Relaxed crystal structures

Pb8Ti8O23 (Pm), relaxed in r2SCAN:
{"group": "Pm", "cell": {"a": 11.738, "b": 3.857, "c": 12.334, "beta": 109.7}, "sites": [["Pb", "1a", 0, 0, 0], ["Pb", "1a", 0.1194, 0, 0.7606], ["Pb", "1a", 0.2488, 0, 0.5079], ["Pb", "1a", 0.374, 0, 0.2574], ["Pb", "1a", 0.4988, 0, 0.0067], ["Pb", "1a", 0.6244, 0, 0.7581], ["Pb", "1a", 0.7503, 0, 0.5077], ["Pb", "1a", 0.8751, 0, 0.2559], ["Ti", "1b", 0.0171, 0.5, 0.5183], ["Ti", "1b", 0.1408, 0.5, 0.2675], ["Ti", "1b", 0.2663, 0.5, 0.0185], ["Ti", "1b", 0.39, 0.5, 0.768], ["Ti", "1b", 0.5177, 0.5, 0.5198], ["Ti", "1b", 0.6419, 0.5, 0.269], ["Ti", "1b", 0.7672, 0.5, 0.0192], ["Ti", "1b", 0.894, 0.5, 0.7701], ["O", "1a", 0.0524, 0, 0.5455], ["O", "1a", 0.179, 0, 0.2943], ["O", "1a", 0.3042, 0, 0.0442], ["O", "1a", 0.4282, 0, 0.7939], ["O", "1a", 0.5559, 0, 0.5448], ["O", "1a", 0.6796, 0, 0.2925], ["O", "1a", 0.8053, 0, 0.0407], ["O", "1b", -0.0061, 0.5, 0.1699], ["O", "1b", 0.1163, 0.5, 0.419], ["O", "1b", 0.1178, 0.5, 0.9194], ["O", "1b", 0.2423, 0.5, 0.1689], ["O", "1b", 0.2432, 0.5, 0.6696], ["O", "1b", 0.3666, 0.5, 0.9196], ["O", "1b", 0.3705, 0.5, 0.4218], ["O", "1b", 0.4919, 0.5, 0.6695], ["O", "1b", 0.4946, 0.5, 0.171], ["O", "1b", 0.618, 0.5, 0.4192], ["O", "1b", 0.62, 0.5, 0.9215], ["O", "1b", 0.7427, 0.5, 0.1679], ["O", "1b", 0.7465, 0.5, 0.6719], ["O", "1b", 0.8665, 0.5, 0.9149], ["O", "1b", 0.8703, 0.5, 0.4198], ["O", "1b", 0.9886, 0.5, 0.6697]]}

Pb8Ti8O23 (Pmm2), relaxed in r2SCAN:
{"group": "Pmm2", "cell": {"a": 7.627, "b": 7.739, "c": 9.026}, "sites": [["Pb", "2e", 0.2432, 0, 0], ["Pb", "2e", 0.2449, 0, 0.4929], ["Pb", "2f", 0.2505, 0.5, 0.494], ["Pb", "2f", 0.2702, 0.5, 0.9867], ["Ti", "2g", 0, 0.2517, 0.2661], ["Ti", "2g", 0, 0.2527, 0.7697], ["Ti", "2h", 0.5, 0.239, 0.7673], ["Ti", "2h", 0.5, 0.2486, 0.2707], ["O", "1a", 0, 0, 0.3226], ["O", "1a", 0, 0, 0.8208], ["O", "1b", 0, 0.5, 0.3137], ["O", "1b", 0, 0.5, 0.8148], ["O", "1c", 0.5, 0, 0.3242], ["O", "1c", 0.5, 0, 0.8163], ["O", "1d", 0.5, 0.5, 0.3175], ["O", "2g", 0, 0.2372, 0.0738], ["O", "2g", 0, 0.2481, 0.5771], ["O", "2h", 0.5, 0.2407, 0.0779], ["O", "2h", 0.5, 0.2638, 0.5756], ["O", "4i", 0.2492, 0.2481, 0.3218], ["O", "4i", 0.2533, 0.2538, 0.8189]]}

PbTi2O5 (C2), relaxed in r2SCAN:
{"group": "C2", "cell": {"a": 17.021, "b": 3.841, "c": 9.284, "beta": 102.3}, "sites": [["Pb", "4c", 0.3485, 0.08, -0.002], ["Pb", "2b", 0, 0.6023, 0.5], ["Ti", "4c", 0.0366, 0.1004, 0.2037], ["Ti", "4c", 0.2051, 0.0624, 0.3737], ["Ti", "4c", 0.3383, 0.5692, 0.3111], ["O", "4c", 0.04, 0.5626, 0.2238], ["O", "4c", 0.1123, 0.061, 0.4402], ["O", "4c", 0.1522, 0.0652, 0.1816], ["O", "4c", 0.1764, 0.5648, 0.6658], ["O", "4c", 0.2349, 0.5637, 0.3978], ["O", "4c", 0.289, 0.5676, 0.117], ["O", "4c", 0.4445, 0.5591, 0.2984], ["O", "2a", 0, 0.0701, 0]]}
